Relaxed surfaces of TlTcFe2 (I4/mmm)

Miller indices refer to the conventional cell with roughly a = 3.0 Å, c = 28.5 Å. A slab's termination, or an adsorbate's site, needn't be the most stable one. Unless it was free, the lattice is the bulk crystal's, which may come from another functional.

A (001) slab (16 Fe, 8 Tc and 8 Tl atoms), relaxed in r2SCAN:
32
Lattice="4.1766 0 0 0 4.1766 0 0 0 39.9772" pbc="T T F"
Tl 2.088 0.018 6.214
Tl 0 2.106 7.379
Tc 0 0.017 9.371
Tc 2.088 2.106 9.371
Fe 2.088 0.017 10.746
Fe 0 2.106 10.759
Fe 0 0.017 12.161
Fe 2.088 2.105 12.161
Fe 2.088 0.016 13.506
Fe 0 2.104 13.505
Fe 0 0.015 14.922
Fe 2.088 2.104 14.922
Tc 2.088 0.015 16.317
Tc 0 2.103 16.312
Tl 0 0.012 18.476
Tl 2.088 2.101 18.476
Tl 2.088 2.075 21.463
Tl 0 4.163 21.463
Tc 0 2.073 23.626
Tc 2.088 4.161 23.621
Fe 2.088 2.072 25.016
Fe 0 4.16 25.016
Fe 0 2.071 26.434
Fe 2.088 4.159 26.432
Fe 2.088 2.07 27.777
Fe 0 4.159 27.777
Fe 0 2.07 29.18
Fe 2.088 4.158 29.192
Tc 2.088 2.07 30.568
Tc 0 4.158 30.568
Tl 0 2.07 32.557
Tl 2.088 4.159 33.722

A (112) slab (40 Fe, 20 Tc and 20 Tl atoms), relaxed in r2SCAN with the first 28 atoms held:
80
Lattice="4.1766 0 0 0 28.8296 0 0 0 24.3384" pbc="T T F"
Fe 0 8.816 10.405
Fe 0 23.23 10.405
Tc 2.088 10.195 10.607
Tc 2.088 24.609 10.607
Tl 0 12.331 10.92
Tl 0 26.746 10.92
Tl 0 0.873 11.353
Tl 0 15.288 11.353
Tc 2.088 3.01 11.665
Tc 2.088 17.425 11.665
Fe 0 4.389 11.867
Fe 0 18.804 11.867
Fe 2.088 5.788 12.072
Fe 2.088 20.203 12.072
Fe 0 7.114 12.266
Fe 0 21.529 12.266
Fe 2.088 8.513 12.471
Fe 2.088 22.928 12.471
Tc 0 9.892 12.673
Tc 0 24.307 12.673
Tl 2.088 12.029 12.986
Tl 2.088 26.444 12.986
Tl 2.088 0.571 13.419
Tl 2.088 14.986 13.419
Tc 0 2.707 13.732
Tc 0 17.122 13.732
Fe 2.088 4.087 13.934
Fe 2.088 18.501 13.934
Tl 0 2.614 6.242
Tl 0 17.029 6.242
Tc 2.088 3.734 7.74
Tc 2.088 18.149 7.74
Fe 0 5.038 7.889
Fe 0 19.453 7.889
Fe 2.088 6.404 8.031
Fe 2.088 20.819 8.031
Fe 0 7.723 8.177
Fe 0 22.138 8.177
Tl 2.088 12.463 8.349
Tl 2.088 26.877 8.349
Fe 2.088 9.094 8.404
Fe 2.088 23.509 8.404
Tc 0 10.445 8.707
Tc 0 24.86 8.707
Tl 2.088 1.108 8.782
Tl 2.088 15.523 8.782
Tc 0 3.274 9.642
Tc 0 17.689 9.642
Fe 2.088 4.713 9.911
Fe 2.088 19.128 9.911
Fe 0 6.098 10.054
Fe 0 20.513 10.054
Fe 2.088 7.432 10.231
Fe 2.088 21.847 10.231
Fe 0 5.47 14.108
Fe 0 19.884 14.108
Fe 2.088 6.804 14.285
Fe 2.088 21.219 14.285
Fe 0 8.189 14.427
Fe 0 22.604 14.427
Tc 2.088 9.628 14.696
Tc 2.088 24.043 14.696
Tc 2.088 2.457 15.631
Tl 0 11.794 15.557
Tc 2.088 16.872 15.631
Tl 0 26.209 15.557
Fe 0 3.808 15.934
Fe 0 18.223 15.934
Tl 0 0.439 15.989
Tl 0 14.854 15.989
Fe 2.088 5.179 16.162
Fe 2.088 19.594 16.162
Fe 0 6.498 16.308
Fe 0 20.913 16.308
Fe 2.088 7.864 16.45
Fe 2.088 22.278 16.45
Tc 0 9.168 16.598
Tc 0 23.582 16.598
Tl 2.088 10.288 18.097
Tl 2.088 24.703 18.097

A (101) slab (32 Fe, 16 Tc and 16 Tl atoms), relaxed in r2SCAN with the first 28 atoms held:
64
Lattice="2.9533 0 0 0 28.6779 0 0 0 25.4379" pbc="T T F"
Fe 1.477 5.97 10.447
Fe 0 20.309 10.447
Fe 1.477 8.71 10.73
Fe 0 23.049 10.73
Tl 1.477 12.244 11.096
Tl 0 26.583 11.096
Tl 0 0.878 11.404
Tl 1.477 15.217 11.404
Fe 0 4.412 11.77
Fe 1.477 18.751 11.77
Fe 0 7.152 12.054
Fe 1.477 21.491 12.054
Tc 0 9.944 12.343
Tc 1.477 24.283 12.343
Tc 1.477 2.874 13.095
Tc 0 17.213 13.095
Fe 1.477 5.666 13.384
Fe 0 20.005 13.384
Fe 1.477 8.406 13.668
Fe 0 22.745 13.668
Tl 1.477 11.94 14.034
Tl 0 26.279 14.034
Tl 0 0.574 14.342
Tl 1.477 14.913 14.342
Fe 0 4.108 14.708
Fe 1.477 18.447 14.708
Fe 0 6.848 14.991
Fe 1.477 21.187 14.991
Fe 1.477 6.222 7.591
Fe 0 20.561 7.591
Tl 0 0.845 7.679
Tl 1.477 15.184 7.679
Tc 1.477 3.282 7.783
Tc 0 17.62 7.783
Fe 1.477 8.955 7.948
Tl 1.477 12.193 7.852
Fe 0 23.294 7.948
Tl 0 26.532 7.852
Fe 0 4.849 8.915
Fe 1.477 19.188 8.915
Fe 0 7.487 9.122
Fe 1.477 21.826 9.122
Tc 0 10.285 9.448
Tc 1.477 24.624 9.448
Tc 1.477 3.043 10.047
Tc 0 17.382 10.047
Tc 0 9.776 15.391
Tc 1.477 24.115 15.391
Tc 1.477 2.534 15.99
Tc 0 16.873 15.99
Fe 1.477 5.331 16.316
Fe 0 19.67 16.316
Fe 1.477 7.969 16.522
Fe 0 22.308 16.522
Fe 0 3.863 17.49
Fe 1.477 18.202 17.49
Tl 0 0.625 17.586
Tl 1.477 14.964 17.586
Tc 0 9.537 17.655
Tc 1.477 23.876 17.655
Fe 0 6.596 17.847
Tl 1.477 11.973 17.759
Fe 1.477 20.935 17.847
Tl 0 26.312 17.759

A (105) slab (32 Fe, 16 Tc and 16 Tl atoms), relaxed in r2SCAN with the first 28 atoms held:
64
Lattice="2.9533 0 0 0 32.1209 0 0 0 25.5356" pbc="T T F"
Tc 1.477 3.923 10.513
Tc 0 19.984 10.513
Tl 0 1.327 10.832
Tl 1.477 17.387 10.832
Fe 0 8.286 11.109
Fe 1.477 24.347 11.109
Fe 1.477 6.417 11.804
Fe 0 22.477 11.804
Tl 1.477 13.376 12.081
Tl 0 29.436 12.081
Tc 0 10.779 12.4
Tc 1.477 26.84 12.4
Fe 0 4.482 12.465
Fe 1.477 20.543 12.465
Tc 1.477 2.566 13.136
Fe 1.477 8.863 13.07
Tc 0 18.626 13.136
Fe 0 24.923 13.07
Tl 1.477 16.03 13.455
Tl 0 32.09 13.455
Fe 0 6.928 13.732
Fe 1.477 22.989 13.732
Fe 1.477 5.059 14.427
Fe 0 21.119 14.427
Tl 1.477 12.018 14.704
Tl 0 28.079 14.704
Tc 0 9.422 15.022
Tc 1.477 25.482 15.022
Fe 0 6.993 7.441
Fe 1.477 23.053 7.441
Tl 0 2.586 7.811
Tl 1.477 18.647 7.811
Tc 1.477 5.099 8.095
Tc 0 21.159 8.095
Fe 0 9.717 8.623
Fe 1.477 25.778 8.623
Tl 1.477 14.519 9.086
Tl 0 30.579 9.086
Fe 1.477 7.719 9.197
Fe 0 23.78 9.197
Fe 0 5.835 9.951
Tc 0 12.024 9.961
Fe 1.477 21.896 9.951
Tc 1.477 28.084 9.961
Fe 1.477 10.14 10.497
Fe 0 26.201 10.497
Fe 0 3.205 15.038
Fe 1.477 19.265 15.038
Tc 1.477 1.322 15.574
Fe 1.477 7.51 15.585
Tc 0 17.382 15.574
Fe 0 23.57 15.585
Fe 0 5.626 16.339
Fe 1.477 21.686 16.339
Tl 1.477 14.887 16.45
Tl 0 30.947 16.45
Fe 1.477 3.628 16.913
Fe 0 19.688 16.913
Tc 0 8.246 17.44
Tc 1.477 24.307 17.44
Tl 1.477 10.759 17.725
Tl 0 26.819 17.725
Fe 1.477 6.352 18.094
Fe 0 22.413 18.094

A (107) slab (40 Fe, 20 Tc and 20 Tl atoms, net moment 0.1 μB), relaxed in r2SCAN with the first 28 atoms held:
80
Lattice="2.9533 0 0 0 35.2289 0 0 0 26.3967" pbc="T T F"
Tc 1.477 1.374 11.259
Tl 0 3.989 11.33
Tc 0 18.989 11.259
Tl 1.477 21.604 11.33
Fe 1.477 16.994 11.637
Fe 0 34.608 11.637
Fe 0 14.982 12.003
Fe 1.477 32.597 12.003
Fe 1.477 13.03 12.412
Fe 0 30.645 12.412
Fe 0 11.019 12.778
Fe 1.477 28.634 12.778
Tl 0 6.409 13.084
Tl 1.477 24.023 13.084
Tc 1.477 9.024 13.155
Tc 0 26.639 13.155
Tl 0 2.256 13.722
Tc 0 17.256 13.65
Tl 1.477 19.871 13.722
Tc 1.477 34.87 13.65
Fe 1.477 15.261 14.028
Fe 0 32.875 14.028
Fe 0 13.249 14.394
Fe 1.477 30.864 14.394
Fe 1.477 11.297 14.803
Fe 0 28.912 14.803
Fe 0 9.286 15.169
Fe 1.477 26.901 15.169
Fe 0 18.253 7.455
Tl 0 9.915 7.702
Fe 1.477 16.209 7.7
Tl 1.477 27.465 7.664
Fe 0 33.726 7.808
Fe 0 14.221 8.088
Fe 1.477 31.773 8.124
Tl 0 5.355 8.483
Tc 1.477 12.254 8.546
Tl 1.477 23.032 8.53
Tc 0 29.794 8.565
Fe 0 0.819 9.133
Tc 0 20.452 9.072
Tc 1.477 2.765 9.21
Fe 1.477 18.488 9.313
Fe 0 16.551 9.651
Fe 1.477 34.139 9.668
Fe 1.477 14.628 10.053
Fe 0 32.203 10.077
Tl 0 8.104 10.395
Tl 1.477 25.721 10.401
Fe 0 12.661 10.475
Fe 1.477 30.254 10.49
Tc 1.477 10.662 10.773
Tc 0 28.259 10.771
Tl 0 4.523 15.547
Tl 1.477 22.121 15.547
Tc 1.477 7.24 15.603
Tc 0 24.841 15.632
Tc 0 15.635 16.033
Tc 1.477 33.257 16.039
Fe 1.477 13.641 16.305
Fe 0 31.26 16.311
Tl 0 0.59 16.413
Tl 1.477 18.197 16.417
Fe 1.477 29.315 16.731
Fe 0 11.677 16.755
Fe 0 27.38 17.146
Fe 1.477 9.768 17.151
Tc 1.477 5.895 17.609
Tc 0 23.546 17.593
Fe 0 7.846 17.669
Fe 1.477 25.514 17.782
Tc 1.477 31.739 18.234
Tc 0 14.06 18.254
Tl 0 3.335 18.49
Tl 1.477 20.939 18.473
Fe 1.477 12.106 18.623
Fe 0 29.761 18.682
Fe 1.477 27.826 19.018
Tl 1.477 16.393 19.124
Tl 0 34.068 19.138

A (107) slab (40 Fe, 20 Tc and 20 Tl atoms), relaxed in r2SCAN with the first 28 atoms held:
80
Lattice="2.9533 0 0 0 35.2289 0 0 0 26.0306" pbc="T T F"
Tc 0 12.057 11.259
Tl 1.477 14.672 11.33
Tc 1.477 29.671 11.259
Tl 0 32.286 11.33
Fe 1.477 10.061 11.637
Fe 0 27.676 11.637
Fe 0 8.05 12.003
Fe 1.477 25.665 12.003
Fe 1.477 6.098 12.412
Fe 0 23.713 12.412
Fe 0 4.087 12.778
Fe 1.477 21.701 12.778
Tl 1.477 17.091 13.084
Tl 0 34.706 13.084
Tc 1.477 2.092 13.155
Tc 0 19.706 13.155
Tc 0 10.323 13.65
Tl 1.477 12.939 13.722
Tc 1.477 27.938 13.65
Tl 0 30.553 13.722
Fe 1.477 8.328 14.028
Fe 0 25.943 14.028
Fe 0 6.317 14.394
Fe 1.477 23.932 14.394
Fe 1.477 4.365 14.803
Fe 0 21.98 14.803
Fe 0 2.354 15.169
Fe 1.477 19.968 15.169
Fe 0 11.322 7.455
Fe 1.477 28.936 7.455
Tl 0 2.985 7.691
Fe 1.477 9.277 7.701
Tl 1.477 20.6 7.691
Fe 0 26.892 7.701
Fe 0 7.288 8.088
Fe 1.477 24.902 8.088
Tc 1.477 5.324 8.546
Tl 1.477 16.1 8.538
Tc 0 22.938 8.546
Tl 0 33.715 8.538
Tc 0 13.519 9.067
Tc 1.477 31.133 9.067
Fe 1.477 11.555 9.315
Fe 0 29.17 9.315
Fe 0 9.618 9.651
Fe 1.477 27.233 9.651
Fe 1.477 7.698 10.053
Fe 0 25.312 10.053
Tl 0 1.188 10.4
Tl 1.477 18.802 10.4
Fe 0 5.731 10.476
Fe 1.477 23.345 10.476
Tc 1.477 3.732 10.774
Tc 0 21.347 10.774
Tl 1.477 15.202 15.549
Tl 0 32.817 15.549
Tc 1.477 0.314 15.6
Tc 0 17.928 15.6
Tc 0 8.701 16.033
Tc 1.477 26.316 16.033
Fe 1.477 6.707 16.306
Fe 0 24.322 16.306
Tl 1.477 11.262 16.417
Tl 0 28.877 16.417
Fe 0 4.742 16.753
Fe 1.477 22.356 16.753
Fe 1.477 2.831 17.151
Fe 0 20.445 17.151
Tc 0 16.571 17.609
Tc 1.477 34.186 17.609
Fe 0 0.906 17.664
Fe 1.477 18.521 17.664
Tc 0 7.123 18.254
Tc 1.477 24.738 18.254
Tl 1.477 14.044 18.512
Tl 0 31.658 18.512
Fe 1.477 5.169 18.622
Fe 0 22.783 18.622
Tl 1.477 9.458 19.124
Tl 0 27.073 19.124

A (107) slab (40 Fe, 20 Tc and 20 Tl atoms), relaxed in r2SCAN with the first 32 atoms held:
80
Lattice="2.9533 0 0 0 35.2289 0 0 0 25.9877" pbc="T T F"
Tc 0 6.857 10.85
Tc 1.477 24.472 10.85
Tl 1.477 9.472 10.921
Tl 0 27.087 10.921
Fe 1.477 4.862 11.228
Fe 0 22.477 11.228
Fe 0 2.851 11.594
Fe 1.477 20.465 11.594
Fe 1.477 0.899 12.003
Fe 0 18.513 12.003
Fe 1.477 16.502 12.369
Fe 0 34.117 12.369
Tl 1.477 11.892 12.675
Tc 0 14.507 12.746
Tl 0 29.506 12.675
Tc 1.477 32.122 12.746
Tc 0 5.124 13.241
Tc 1.477 22.739 13.241
Tl 1.477 7.739 13.313
Tl 0 25.354 13.313
Fe 1.477 3.129 13.619
Fe 0 20.744 13.619
Fe 0 1.118 13.985
Fe 1.477 18.732 13.985
Fe 0 16.78 14.394
Fe 1.477 34.395 14.394
Fe 1.477 14.769 14.76
Fe 0 32.384 14.76
Tl 1.477 10.159 15.066
Tc 0 12.774 15.138
Tl 0 27.773 15.066
Tc 1.477 30.388 15.138
Tl 1.477 15.32 7.267
Tl 0 32.935 7.267
Fe 1.477 3.965 7.394
Fe 0 21.58 7.394
Fe 0 2.016 7.714
Fe 1.477 19.631 7.714
Tl 1.477 10.819 8.057
Tl 0 28.434 8.057
Tc 1.477 0.038 8.159
Tc 0 17.652 8.159
Fe 1.477 6.282 8.709
Fe 0 23.897 8.709
Tc 0 8.227 8.811
Tc 1.477 25.841 8.811
Fe 0 4.382 9.258
Fe 1.477 21.996 9.258
Fe 1.477 2.449 9.668
Fe 0 20.063 9.668
Tl 1.477 13.562 9.988
Tl 0 31.177 9.988
Fe 0 0.502 10.083
Fe 1.477 18.117 10.083
Tc 0 16.12 10.357
Tc 1.477 33.734 10.357
Tc 0 3.512 15.631
Tc 1.477 21.126 15.631
Fe 1.477 1.515 15.904
Fe 0 19.129 15.904
Tl 1.477 6.069 16
Tl 0 23.683 16
Fe 1.477 17.183 16.32
Fe 0 34.797 16.32
Fe 0 15.25 16.73
Fe 1.477 32.864 16.73
Tc 0 11.405 17.176
Tc 1.477 29.019 17.176
Fe 1.477 13.349 17.279
Fe 0 30.964 17.279
Tc 0 1.979 17.829
Tc 1.477 19.594 17.829
Tl 1.477 8.812 17.93
Tl 0 26.427 17.93
Fe 1.477 0.001 18.274
Fe 0 17.615 18.274
Fe 1.477 15.666 18.593
Fe 0 33.281 18.593
Tl 1.477 4.311 18.721
Tl 0 21.925 18.721
